Relaxed structures from a DFT study of interstitial H near the interface of Si3N4 on the polar faces of GaN

They can include metastable forms and reference structures, such as a clean host or a free molecule. Learned potentials proposed many of the starting structures, and made any amorphous part.

A periodic cell (Ga75H22N146Si50, net moment 1 μB), relaxed in HSE06:
293
Lattice="11.4786 0 0 -0.4415 11.4701 0 -0.2932 -0.2245 23.9293" pbc="T T T"
N 10.157 1.249 0.387
N 0.041 6.61 0.493
N 9.181 4.406 0.675
N 10.518 9.628 0.707
N 1.683 0.447 0.799
N 6.987 1.96 0.816
N 3.833 2.71 0.833
N 0.756 3.562 0.82
N 6.121 4.971 0.761
N 2.172 8.839 0.78
N 4.292 11.084 0.771
N 3.047 5.767 0.884
N 8.25 7.339 0.859
N 5.244 8.068 0.899
N 7.354 10.381 0.931
Ga 8.731 2.501 1.245
Ga 10.098 7.789 1.196
Ga 9.164 10.987 1.153
Ga 0.392 1.673 1.337
Ga 0.853 10.182 1.276
Ga 3.363 0.897 1.445
Ga 5.682 3.167 1.409
Ga 10.948 4.87 1.409
Ga 4.743 6.252 1.419
Ga 1.772 7.026 1.352
Ga 6.517 0.268 1.455
Ga 2.573 4.074 1.464
Ga 7.834 5.553 1.453
Ga 6.984 8.606 1.548
Ga 3.902 9.333 1.489
N 10.083 7.757 3.146
N 9.151 10.995 3.119
N 0.349 1.728 3.322
N 8.792 2.51 3.266
N 10.969 4.82 3.333
N 1.682 7.089 3.343
N 0.829 10.118 3.253
N 6.524 0.189 3.406
N 3.458 0.939 3.399
N 5.645 3.255 3.37
N 2.562 3.994 3.407
N 7.867 5.548 3.375
N 4.809 6.313 3.389
N 3.896 9.357 3.41
N 7.004 8.611 3.453
Ga 10.464 9.625 3.571
Ga 1.661 0.423 3.97
Ga 10.081 1.216 3.956
Ga 7.008 1.993 3.952
Ga 3.891 2.725 4.024
Ga 0.796 3.495 3.993
Ga 9.208 4.268 3.975
Ga 6.097 5.026 4.018
Ga 3.013 5.804 3.976
Ga -0.069 6.606 3.987
Ga 8.365 7.339 3.996
Ga 2.094 8.866 4.008
Ga 7.471 10.427 3.986
Ga 5.226 8.082 4.052
Ga 4.333 11.151 4.052
H 10.521 9.671 5.383
N 10.087 1.205 5.942
N 7.007 1.984 5.929
N 9.215 4.274 5.931
N 3.014 5.807 5.946
N 1.688 0.441 5.959
N 3.9 2.742 5.977
N 0.806 3.497 5.953
N 6.113 5.031 5.961
N -0.077 6.588 5.951
N 8.36 7.345 5.951
N 5.237 8.094 5.989
N 2.126 8.882 5.97
N 7.47 10.418 5.954
N 4.34 11.156 5.999
N 10.553 9.656 6.425
Ga 6.557 0.205 6.594
Ga 3.447 0.968 6.62
Ga 0.375 1.716 6.622
Ga 8.764 2.492 6.578
Ga 5.673 3.241 6.59
Ga 2.573 4.021 6.597
Ga 10.982 4.783 6.586
Ga 7.882 5.551 6.561
Ga 4.781 6.298 6.597
Ga 1.704 7.089 6.593
Ga 7.017 8.625 6.576
Ga 3.902 9.364 6.61
Ga 10.092 7.814 6.702
Ga 0.893 10.172 6.743
Ga 9.169 10.957 6.718
N 8.762 2.497 8.537
N 5.669 3.234 8.542
N 10.996 4.785 8.543
N 7.878 5.563 8.502
N 4.79 6.286 8.546
N 1.716 7.088 8.541
N 7.004 8.626 8.526
N 6.545 0.19 8.562
N 3.446 0.966 8.581
N 0.389 1.718 8.604
N 2.578 4.016 8.558
N 10.103 7.867 8.636
N 3.897 9.351 8.554
N 0.855 10.154 8.688
N 9.19 10.929 8.659
Ga 9.206 4.301 9.131
Ga 5.24 8.078 9.144
Ga 10.087 1.244 9.232
Ga 6.996 1.975 9.187
Ga 3.901 2.749 9.216
Ga 0.835 3.508 9.241
Ga 6.128 5.013 9.158
Ga 3.015 5.797 9.199
Ga -0.042 6.581 9.175
Ga 8.321 7.342 9.157
Ga 7.426 10.394 9.225
Ga 4.317 11.138 9.181
Ga 1.718 0.456 9.327
Ga 2.154 8.844 9.262
Ga 10.549 9.676 9.304
N 9.201 4.338 11.058
N 6.145 4.979 11.11
N 3.011 5.797 11.147
N -0.049 6.623 11.088
N 8.338 7.37 11.065
N 5.249 8.042 11.083
N 4.28 11.087 11.121
N 10.068 1.25 11.166
N 6.995 1.958 11.157
N 3.9 2.753 11.173
N 0.833 3.525 11.241
N 2.157 8.82 11.21
N 7.424 10.388 11.187
N 1.723 0.434 11.301
N 10.556 9.739 11.341
Ga 6.476 0.157 11.727
Ga 8.771 2.566 11.711
Ga 10.963 4.857 11.669
Ga 7.871 5.614 11.731
Ga 4.802 6.246 11.709
Ga 10.094 7.89 11.743
Ga 6.996 8.581 11.726
Ga 5.67 3.214 11.776
Ga 1.685 7.04 11.84
Ga 3.94 9.276 11.767
Ga 3.501 0.963 11.876
Ga 0.356 1.718 11.875
Ga 2.61 4.048 11.923
Ga 9.13 10.999 11.877
Ga 0.933 10.098 12.021
H 0.206 1.533 13.416
H 3.78 1.125 13.46
N 6.108 0.004 13.558
N 8.94 2.949 13.561
N 10.797 5.187 13.6
N 8.084 5.764 13.645
N 5.019 6.087 13.605
N 9.996 7.803 13.639
N 6.983 8.267 13.611
N 2.953 4.269 13.801
N 1.402 7.12 13.757
N 4.063 8.666 13.755
N 9.026 -0.003 13.948
N 5.581 3.125 13.872
H -0.017 4.525 14.024
N 1.575 9.805 13.967
H 6.551 3.377 14.092
Si 9.155 4.566 14.093
H 4.271 9.597 14.144
Si 8.402 7.405 14.159
Si 5.497 7.593 14.204
Si -0.219 6.826 14.272
Si 4.557 4.635 14.36
H 0.459 2.653 14.469
Si 2.386 8.329 14.492
H 9.324 10.973 14.497
Si 5.603 1.331 14.584
Si 6.961 11.178 14.629
Si 8.839 1.713 14.721
N 0.563 3.393 15.166
N 7.259 1.371 15.291
Si 2.184 3.906 15.274
Si 0.906 10.592 15.257
N 1.532 0.799 15.506
N 10.683 10.644 15.675
N 3.376 2.736 15.846
N 9.21 4.317 15.758
N 4.663 0.459 15.906
N 10.109 1.832 15.909
N 5.696 7.638 15.913
N 8.471 7.85 15.863
N 6.59 10.168 15.93
N -0.388 6.778 16.018
N 4.707 4.826 16.089
Si 10.622 3.454 16.178
N 2.809 8.036 16.179
Si -0.089 0.801 16.277
Si 3.03 1.173 16.278
H 9.056 5.105 16.371
N 1.956 5.249 16.405
Si 7.04 8.582 16.439
Si 9.81 7.577 16.9
Si 4.382 7.925 16.907
N 1.295 10.025 16.896
Si 5.277 10.863 16.92
Si 4.54 3.335 16.982
H 6.417 2.042 17.062
Si 3.451 5.389 17.204
Si 0.498 5.745 17.154
Si -0.358 10.195 17.295
N 4.25 9.574 17.525
N 11.076 4.21 17.616
Si 2.517 9.162 17.598
N 5.693 2.349 17.716
H 6.817 6.047 17.843
N 2.597 1.35 17.922
N 10.309 8.911 17.934
N -0.136 0.312 17.997
N 9.406 6.427 18.091
N 4.071 6.693 18.102
N 6.848 0.118 18.172
N 3.508 3.998 18.202
N 7.088 8.766 18.151
H 2.048 0.612 18.333
N 0.611 6.745 18.581
H 8.744 2.146 18.663
Si 7.936 5.991 18.799
Si 2.685 2.723 18.933
Si 7.372 10.359 18.873
N 9.653 2.208 19.109
Si 10.067 3.89 19.051
Si 5.905 1.276 19.15
N 8.362 4.427 19.344
N 2.116 8.844 19.329
Si 10.369 0.685 19.407
Si 10.578 6.511 19.371
N 8.983 10.672 19.488
Si 10.114 9.298 19.632
Si 6.507 8.124 19.715
Si 4.284 6.273 19.821
N 4.983 -0.072 19.949
Si 1.612 7.261 19.926
N 1.312 3.026 19.954
N 3.828 2.285 20.112
N 10.942 4.977 20.072
N 5.432 4.9 20.177
N 7.503 6.86 20.246
N 2.573 5.856 20.26
N 9.906 7.773 20.31
N 4.901 7.923 20.267
N 6.643 9.753 20.311
N 6.404 2.478 20.362
Si 7.113 4.045 20.437
N 2.146 0.316 20.496
Si 1.141 4.652 20.597
N -0.022 9.89 20.584
Si 1.724 10.06 20.569
Si 3.779 0.726 20.795
Si 4.901 3.359 20.755
Si 4.787 9.738 20.793
Si 1.139 1.6 21.04
N 10.996 0.941 21.119
H -0.377 10.706 21.094
N 0.706 7.357 21.531
Si 8.701 7.376 21.457
H 0.159 8.216 21.484
N 3.145 9.883 21.662
Si 7.272 10.099 21.904
N 8.372 0.289 22.124
N 7.363 4.302 22.174
N 0.792 4.821 22.302
N 9.55 6.027 22.346
N 8.215 8.752 22.302
N 4.516 3.626 22.41
N 5.534 10.149 22.39
H 7.568 0.83 22.456
N 4.076 0.934 22.469
Si 9.808 1.277 22.47
N 1.678 2.301 22.524
N 10.124 3.048 22.497
H 5.487 6.111 22.566
Si -0.155 6.22 22.612
Si 8.971 4.4 22.829
Si 5.783 4.713 22.94
Si 3.424 2.4 23.04
Si 0.383 3.352 23.027
Si 4.052 10.825 22.95
H 10.158 9.385 23.616
H 1.974 8.579 23.693
H 7.84 7.256 23.785
H 4.987 7.89 23.81
H 6.739 10.034 23.908

A periodic cell (Ga75H22N146Si50, net moment 1 μB), relaxed in HSE06:
293
Lattice="11.4786 0 0 -0.4415 11.4701 0 -0.2932 -0.2245 23.9293" pbc="T T T"
H 7.221 10.308 0.013
N 10.164 1.232 0.434
N 0.035 6.623 0.529
N 9.187 4.403 0.68
N 6.996 1.962 0.816
N 3.841 2.71 0.835
N 0.765 3.563 0.829
N 6.134 4.977 0.76
N 2.164 8.854 0.836
N 10.539 9.633 0.776
N 4.306 11.084 0.774
N 1.687 0.428 0.859
N 3.056 5.771 0.88
N 8.304 7.353 0.916
N 5.257 8.073 0.886
N 7.414 10.4 0.997
Ga 8.741 2.498 1.249
Ga 10.137 7.833 1.33
Ga 9.23 10.972 1.296
Ga 0.405 1.678 1.357
Ga 5.693 3.17 1.408
Ga 10.954 4.871 1.411
Ga 4.753 6.256 1.414
Ga 1.782 7.025 1.364
Ga 0.837 10.179 1.393
Ga 6.531 0.267 1.451
Ga 3.377 0.897 1.452
Ga 2.584 4.078 1.464
Ga 7.848 5.559 1.455
Ga 6.993 8.61 1.54
Ga 3.915 9.335 1.491
N 0.359 1.741 3.335
N 8.798 2.508 3.269
N 10.971 4.825 3.333
N 10.121 7.826 3.285
N 9.223 10.957 3.268
N 6.535 0.191 3.404
N 3.477 0.943 3.404
N 5.655 3.258 3.369
N 2.571 3.995 3.407
N 7.877 5.549 3.377
N 4.815 6.309 3.384
N 1.696 7.085 3.351
N 6.98 8.602 3.44
N 3.904 9.362 3.411
N 0.809 10.118 3.367
Ga 1.682 0.447 3.983
Ga 10.093 1.24 3.984
Ga 7.015 1.993 3.955
Ga 3.903 2.729 4.027
Ga 0.805 3.505 3.996
Ga 9.213 4.268 3.979
Ga 6.105 5.027 4.018
Ga 3.025 5.8 3.978
Ga -0.048 6.593 4.01
Ga 8.353 7.34 4.007
Ga 2.119 8.858 4.022
Ga 10.518 9.64 3.966
Ga 7.462 10.417 3.998
Ga 5.221 8.077 4.052
Ga 4.345 11.153 4.056
H 8.826 9.16 4.888
N 7.008 1.986 5.93
N 9.218 4.268 5.932
N 3.023 5.801 5.946
N 1.692 0.457 5.959
N 10.095 1.219 5.952
N 3.903 2.74 5.978
N 0.81 3.507 5.953
N 6.115 5.028 5.961
N -0.064 6.578 5.959
N 8.342 7.326 5.969
N 5.229 8.091 5.989
N 2.137 8.87 5.971
N 10.551 9.649 5.959
N 7.445 10.42 5.973
N 4.341 11.156 6
Ga 6.551 0.215 6.604
Ga 3.448 0.964 6.621
Ga 0.382 1.728 6.621
Ga 8.765 2.487 6.583
Ga 5.673 3.241 6.591
Ga 2.578 4.02 6.598
Ga 10.981 4.784 6.59
Ga 7.883 5.536 6.569
Ga 4.785 6.295 6.598
Ga 1.715 7.081 6.592
Ga 10.11 7.869 6.609
Ga 7.001 8.618 6.583
Ga 3.9 9.366 6.612
Ga 0.831 10.153 6.629
Ga 9.219 10.913 6.619
N 8.761 2.492 8.537
N 5.669 3.233 8.543
N 10.994 4.786 8.543
N 7.881 5.557 8.505
N 4.791 6.284 8.546
N 1.719 7.083 8.535
N 6.999 8.622 8.525
N 6.548 0.192 8.566
N 3.449 0.962 8.577
N 0.391 1.724 8.595
N 2.58 4.015 8.557
N 10.112 7.898 8.556
N 3.896 9.352 8.553
N 0.823 10.145 8.598
N 9.217 10.905 8.577
Ga 9.208 4.294 9.13
Ga -0.05 6.595 9.141
Ga 8.336 7.348 9.123
Ga 5.236 8.076 9.143
Ga 10.089 1.225 9.196
Ga 6.995 1.977 9.19
Ga 3.9 2.746 9.216
Ga 0.836 3.51 9.239
Ga 6.129 5.012 9.159
Ga 3.016 5.795 9.199
Ga 2.138 8.853 9.224
Ga 7.444 10.394 9.19
Ga 4.32 11.136 9.179
Ga 1.71 0.44 9.284
Ga 10.55 9.675 9.285
N 8.347 7.37 11.037
N 10.066 1.238 11.136
N 9.203 4.334 11.054
N 6.144 4.977 11.11
N 3.008 5.798 11.145
N -0.057 6.628 11.06
N 5.249 8.039 11.08
N 4.282 11.085 11.115
N 6.996 1.957 11.157
N 3.899 2.751 11.171
N 0.832 3.524 11.235
N 2.149 8.826 11.18
N 7.431 10.388 11.161
N 1.72 0.422 11.262
N 10.556 9.736 11.318
Ga 6.479 0.152 11.718
Ga 8.777 2.559 11.699
Ga 10.964 4.861 11.653
Ga 7.875 5.616 11.716
Ga 4.801 6.243 11.708
Ga 10.093 7.89 11.733
Ga 7.001 8.579 11.706
Ga 0.356 1.708 11.846
Ga 5.669 3.211 11.775
Ga 1.677 7.046 11.818
Ga 3.934 9.274 11.75
Ga 3.493 0.957 11.861
Ga 2.608 4.047 11.922
Ga 9.131 10.995 11.863
Ga 0.932 10.099 12.007
H 3.746 1.107 13.445
H 0.215 1.516 13.389
N 6.112 0.006 13.552
N 8.95 2.943 13.55
N 10.801 5.19 13.587
N 8.089 5.764 13.632
N 5.02 6.085 13.604
N 9.996 7.806 13.629
N 6.985 8.265 13.595
N 1.4 7.124 13.74
N 4.06 8.666 13.743
N 2.953 4.269 13.8
N 9.03 -0.007 13.939
N 5.579 3.12 13.873
H -0.011 4.527 14.009
N 1.57 9.806 13.959
H 6.549 3.374 14.091
Si 9.16 4.564 14.079
H 4.267 9.598 14.128
Si 8.402 7.404 14.15
Si 5.497 7.594 14.194
Si -0.218 6.827 14.264
Si 4.555 4.634 14.36
H 0.46 2.649 14.463
Si 2.384 8.329 14.482
H 9.327 10.968 14.488
Si 5.613 1.33 14.586
Si 6.965 11.175 14.623
Si 8.846 1.71 14.714
N 0.561 3.391 15.157
N 7.267 1.368 15.288
Si 2.182 3.904 15.272
Si 0.904 10.59 15.254
N 1.53 0.796 15.509
N 9.213 4.316 15.744
N 10.681 10.641 15.676
N 3.373 2.735 15.847
N 4.665 0.46 15.903
N 10.111 1.83 15.907
N 5.696 7.639 15.904
N 8.47 7.847 15.856
N 6.593 10.167 15.926
N -0.389 6.777 16.012
N 4.705 4.823 16.09
Si 10.622 3.453 16.171
N 2.808 8.034 16.17
Si -0.09 0.797 16.281
Si 3.029 1.172 16.279
H 9.052 5.102 16.358
N 1.953 5.247 16.403
Si 7.04 8.58 16.436
Si 9.808 7.574 16.896
Si 4.38 7.921 16.899
N 1.293 10.019 16.893
Si 5.277 10.859 16.917
Si 4.536 3.333 16.984
H 6.416 2.042 17.065
Si 3.447 5.386 17.204
Si 0.495 5.743 17.153
Si -0.358 10.19 17.296
N 4.25 9.57 17.52
N 11.073 4.207 17.612
Si 2.516 9.156 17.596
N 5.69 2.346 17.718
H 6.816 6.043 17.841
N 2.596 1.349 17.924
N 10.306 8.906 17.933
N -0.137 0.307 18.001
N 9.405 6.423 18.088
N 4.067 6.691 18.1
N 7.087 8.762 18.149
N 6.848 0.113 18.172
N 3.503 3.996 18.203
H 2.05 0.609 18.335
N 0.608 6.741 18.584
H 8.743 2.138 18.681
Si 7.935 5.985 18.796
Si 2.682 2.72 18.938
Si 7.372 10.354 18.874
Si 10.068 3.884 19.049
N 9.658 2.202 19.116
Si 5.904 1.27 19.151
N 8.362 4.42 19.339
N 2.116 8.839 19.33
Si 10.371 0.678 19.416
Si 10.574 6.506 19.373
N 8.982 10.666 19.492
Si 10.113 9.291 19.633
Si 6.507 8.118 19.714
Si 4.282 6.27 19.82
Si 1.608 7.258 19.932
N 4.984 -0.076 19.951
N 1.311 3.023 19.965
N 3.827 2.281 20.115
N 10.939 4.971 20.073
N 5.432 4.896 20.175
N 7.503 6.853 20.245
N 2.569 5.854 20.266
N 9.901 7.768 20.313
N 4.901 7.918 20.266
N 6.645 9.747 20.312
N 6.405 2.473 20.362
Si 7.116 4.04 20.436
N 2.146 0.313 20.501
Si 1.133 4.651 20.608
N -0.02 9.883 20.581
Si 1.725 10.056 20.571
Si 3.78 0.721 20.798
Si 4.903 3.356 20.755
Si 4.789 9.733 20.797
Si 1.138 1.594 21.05
N 10.997 0.93 21.133
H -0.378 10.696 21.097
N 0.701 7.355 21.542
Si 8.697 7.366 21.464
H 0.154 8.214 21.492
N 3.147 9.881 21.664
Si 7.269 10.086 21.909
N 8.376 0.273 22.145
N 7.368 4.295 22.173
N 0.78 4.822 22.316
N 8.206 8.736 22.315
N 4.522 3.624 22.412
N 9.55 6.019 22.355
N 5.537 10.142 22.396
H 7.573 0.816 22.475
N 4.079 0.93 22.473
Si 9.812 1.254 22.499
N 1.68 2.294 22.535
N 10.126 3.028 22.518
H 5.494 6.109 22.561
Si -0.162 6.226 22.636
Si 8.974 4.391 22.834
Si 5.79 4.712 22.938
Si 3.431 2.397 23.043
Si 0.384 3.346 23.037
Si 4.059 10.821 22.953
H 1.925 8.632 23.746
H 10.186 9.394 23.687
H 7.959 7.279 23.836
H 4.992 7.897 23.798

A periodic cell (Ga75H22N146Si50, charge -1), relaxed in HSE06:
293
Lattice="11.4786 0 0 -0.4415 11.4701 0 -0.2932 -0.2245 23.9293" pbc="T T T"
N 10.167 1.242 0.415
N 0.042 6.615 0.512
N 9.185 4.409 0.684
N 6.995 1.951 0.823
N 3.841 2.703 0.844
N 0.765 3.56 0.829
N 6.136 4.971 0.772
N 10.534 9.632 0.755
N 4.306 11.08 0.781
N 1.683 0.415 0.869
N 3.052 5.763 0.875
N 8.293 7.351 0.893
N 5.228 8.064 0.867
N 2.146 8.855 0.853
N 7.405 10.395 0.973
Ga 8.737 2.502 1.263
Ga 10.135 7.828 1.307
Ga 9.223 10.978 1.273
Ga 0.405 1.672 1.364
Ga 5.698 3.162 1.427
Ga 10.955 4.87 1.419
Ga 4.746 6.25 1.424
Ga 1.78 7.021 1.372
Ga 0.81 10.172 1.434
Ga 6.543 0.256 1.489
Ga 3.372 0.886 1.468
Ga 2.583 4.074 1.474
Ga 7.851 5.573 1.482
Ga 6.971 8.605 1.514
Ga 3.901 9.331 1.502
N 10.156 7.777 3.226
N 9.226 11.021 3.206
N 0.368 1.745 3.339
N 8.793 2.533 3.275
N 10.978 4.809 3.338
N 6.556 0.169 3.43
N 3.474 0.933 3.417
N 5.66 3.253 3.383
N 2.575 3.989 3.415
N 7.882 5.584 3.396
N 4.804 6.294 3.39
N 1.706 7.076 3.358
N 6.913 8.587 3.395
N 3.877 9.362 3.419
N 0.757 10.106 3.396
Ga 1.668 0.426 3.993
Ga 10.092 1.253 3.968
Ga 7.021 1.976 3.965
Ga 3.906 2.721 4.033
Ga 0.807 3.5 4.003
Ga 9.205 4.294 3.985
Ga 6.12 5.035 4.023
Ga 3.025 5.793 3.988
Ga -0.044 6.586 3.997
Ga 8.374 7.448 4.034
Ga 5.199 8.072 4.045
Ga 2.088 8.864 4.029
Ga 10.402 9.611 4.006
Ga 7.535 10.347 4.026
Ga 4.359 11.145 4.063
H 8.823 9.157 4.639
N 10.094 1.214 5.948
N 7.006 1.99 5.943
N 9.218 4.265 5.942
N 1.697 0.462 5.972
N 3.904 2.741 5.987
N 0.81 3.507 5.963
N 6.113 5.027 5.97
N 3.022 5.8 5.958
N -0.067 6.582 5.957
N 8.336 7.306 6.001
N 5.232 8.09 5.99
N 2.144 8.87 5.983
N 10.591 9.662 6.01
N 7.427 10.437 6.009
N 4.339 11.159 6.012
Ga 6.551 0.215 6.612
Ga 3.448 0.965 6.624
Ga 0.377 1.723 6.618
Ga 8.769 2.482 6.58
Ga 5.675 3.243 6.592
Ga 2.578 4.019 6.601
Ga 10.979 4.791 6.587
Ga 7.883 5.537 6.574
Ga 4.788 6.299 6.598
Ga 1.709 7.084 6.59
Ga 10.1 7.888 6.598
Ga 7.016 8.623 6.574
Ga 3.906 9.364 6.612
Ga 0.839 10.156 6.645
Ga 9.22 10.893 6.607
N 8.763 2.491 8.543
N 10.995 4.787 8.548
N 7.881 5.551 8.521
N 1.72 7.085 8.541
N 6.999 8.621 8.532
N 6.544 0.198 8.584
N 3.45 0.966 8.588
N 0.392 1.724 8.602
N 5.669 3.235 8.552
N 2.581 4.015 8.565
N 4.791 6.285 8.553
N 10.114 7.897 8.564
N 3.9 9.352 8.56
N 0.837 10.15 8.624
N 9.218 10.906 8.585
Ga 9.21 4.292 9.13
Ga -0.051 6.598 9.139
Ga 8.338 7.347 9.117
Ga 5.241 8.078 9.142
Ga 10.09 1.222 9.194
Ga 6.997 1.978 9.191
Ga 3.902 2.748 9.217
Ga 0.835 3.511 9.236
Ga 6.13 5.013 9.16
Ga 3.016 5.798 9.197
Ga 2.144 8.853 9.227
Ga 7.445 10.394 9.183
Ga 4.32 11.138 9.182
Ga 1.713 0.444 9.291
Ga 10.554 9.675 9.274
N 8.349 7.371 11.041
N 10.069 1.24 11.14
N 9.205 4.333 11.059
N 6.145 4.979 11.116
N 3.01 5.799 11.149
N -0.054 6.629 11.065
N 5.251 8.04 11.085
N 4.282 11.086 11.124
N 6.998 1.959 11.165
N 3.902 2.753 11.178
N 0.834 3.525 11.24
N 2.153 8.826 11.189
N 7.434 10.388 11.164
N 1.725 0.428 11.28
N 10.561 9.737 11.323
Ga 6.483 0.152 11.715
Ga 8.779 2.559 11.7
Ga 10.966 4.863 11.651
Ga 7.878 5.617 11.714
Ga 4.802 6.245 11.708
Ga 10.095 7.892 11.73
Ga 7.004 8.58 11.704
Ga 5.673 3.214 11.775
Ga 1.679 7.046 11.818
Ga 3.937 9.274 11.751
Ga 3.5 0.96 11.865
Ga 0.356 1.712 11.851
Ga 2.61 4.049 11.92
Ga 9.135 10.994 11.853
Ga 0.933 10.1 12.004
H 0.207 1.526 13.396
H 3.785 1.123 13.455
N 6.113 0 13.552
N 8.951 2.945 13.554
N 10.802 5.191 13.589
N 8.09 5.765 13.634
N 5.019 6.086 13.607
N 9.998 7.806 13.63
N 6.986 8.266 13.597
N 1.402 7.123 13.744
N 4.062 8.665 13.748
N 2.954 4.269 13.802
N 9.028 -0.004 13.945
N 5.58 3.124 13.875
H -0.01 4.529 14.009
N 1.574 9.806 13.965
H 6.55 3.374 14.096
Si 9.161 4.565 14.079
Si 8.404 7.405 14.149
H 4.27 9.599 14.13
Si 5.499 7.595 14.195
Si -0.217 6.828 14.263
Si 4.557 4.635 14.36
H 0.46 2.651 14.462
Si 2.387 8.329 14.484
H 9.326 10.971 14.489
Si 5.602 1.327 14.576
Si 6.964 11.178 14.624
Si 8.842 1.71 14.715
N 0.562 3.39 15.159
N 7.26 1.37 15.285
Si 2.183 3.903 15.272
Si 0.906 10.589 15.257
N 1.531 0.796 15.51
N 9.214 4.318 15.745
N 10.683 10.641 15.679
N 3.372 2.733 15.848
N 4.663 0.456 15.904
N 10.109 1.83 15.908
N 5.698 7.639 15.906
N 8.472 7.848 15.857
N 6.593 10.168 15.927
N -0.387 6.777 16.012
N 4.705 4.822 16.091
Si 10.622 3.453 16.171
N 2.81 8.033 16.174
Si -0.09 0.798 16.281
Si 3.03 1.171 16.28
H 9.059 5.106 16.358
N 1.954 5.246 16.404
Si 7.042 8.581 16.437
Si 9.81 7.575 16.896
Si 4.383 7.921 16.901
N 1.296 10.021 16.897
Si 5.278 10.86 16.918
Si 4.537 3.332 16.983
H 6.413 2.038 17.061
Si 3.449 5.386 17.206
Si 0.497 5.743 17.152
Si -0.356 10.193 17.299
N 4.251 9.57 17.521
N 11.075 4.207 17.61
Si 2.518 9.155 17.599
N 5.69 2.345 17.716
H 6.822 6.042 17.838
N 2.599 1.347 17.925
N 10.308 8.908 17.933
N -0.135 0.309 18.002
N 9.409 6.423 18.087
N 4.071 6.691 18.1
N 7.089 8.764 18.15
N 6.847 0.116 18.172
N 3.504 3.994 18.202
H 2.058 0.606 18.341
N 0.612 6.742 18.58
H 8.739 2.14 18.69
Si 7.938 5.985 18.797
Si 2.687 2.718 18.941
Si 7.372 10.357 18.875
Si 10.069 3.885 19.049
N 9.659 2.204 19.112
Si 5.902 1.274 19.153
N 8.364 4.422 19.342
N 2.117 8.839 19.33
Si 10.374 0.681 19.42
Si 10.579 6.506 19.372
N 8.984 10.669 19.489
Si 10.113 9.292 19.634
Si 6.51 8.121 19.718
Si 4.286 6.27 19.823
N 4.984 -0.075 19.949
Si 1.611 7.257 19.932
N 1.316 3.021 19.964
N 3.836 2.279 20.114
N 10.945 4.971 20.067
N 5.432 4.895 20.174
N 7.506 6.854 20.242
N 2.573 5.853 20.262
N 9.905 7.768 20.308
N 4.904 7.919 20.267
N 6.645 9.751 20.311
N 6.408 2.476 20.361
Si 7.118 4.043 20.443
N 2.148 0.313 20.501
Si 1.137 4.648 20.608
N -0.019 9.886 20.579
Si 1.728 10.056 20.574
Si 3.782 0.72 20.804
Si 4.906 3.356 20.762
Si 4.791 9.738 20.8
N 10.999 0.932 21.131
Si 1.14 1.594 21.053
H -0.376 10.698 21.096
N 0.704 7.351 21.534
Si 8.704 7.366 21.463
H 0.157 8.209 21.489
N 3.15 9.884 21.663
Si 7.274 10.092 21.91
N 8.377 0.281 22.136
N 7.368 4.298 22.176
N 0.787 4.817 22.309
N 9.554 6.019 22.345
N 8.212 8.742 22.296
N 4.525 3.619 22.417
N 5.538 10.147 22.391
H 7.577 0.814 22.494
N 4.081 0.929 22.476
Si 9.812 1.263 22.505
N 1.683 2.292 22.536
N 10.128 3.038 22.51
H 5.492 6.098 22.566
Si -0.155 6.22 22.637
Si 8.975 4.395 22.842
Si 0.385 3.346 23.041
Si 5.793 4.706 22.956
Si 4.063 10.822 22.966
Si 3.433 2.393 23.055
H 10.208 9.403 23.666
H 7.94 7.259 23.814
H 4.935 7.876 23.778
H 1.897 8.644 23.763
H 6.88 10.1 23.924
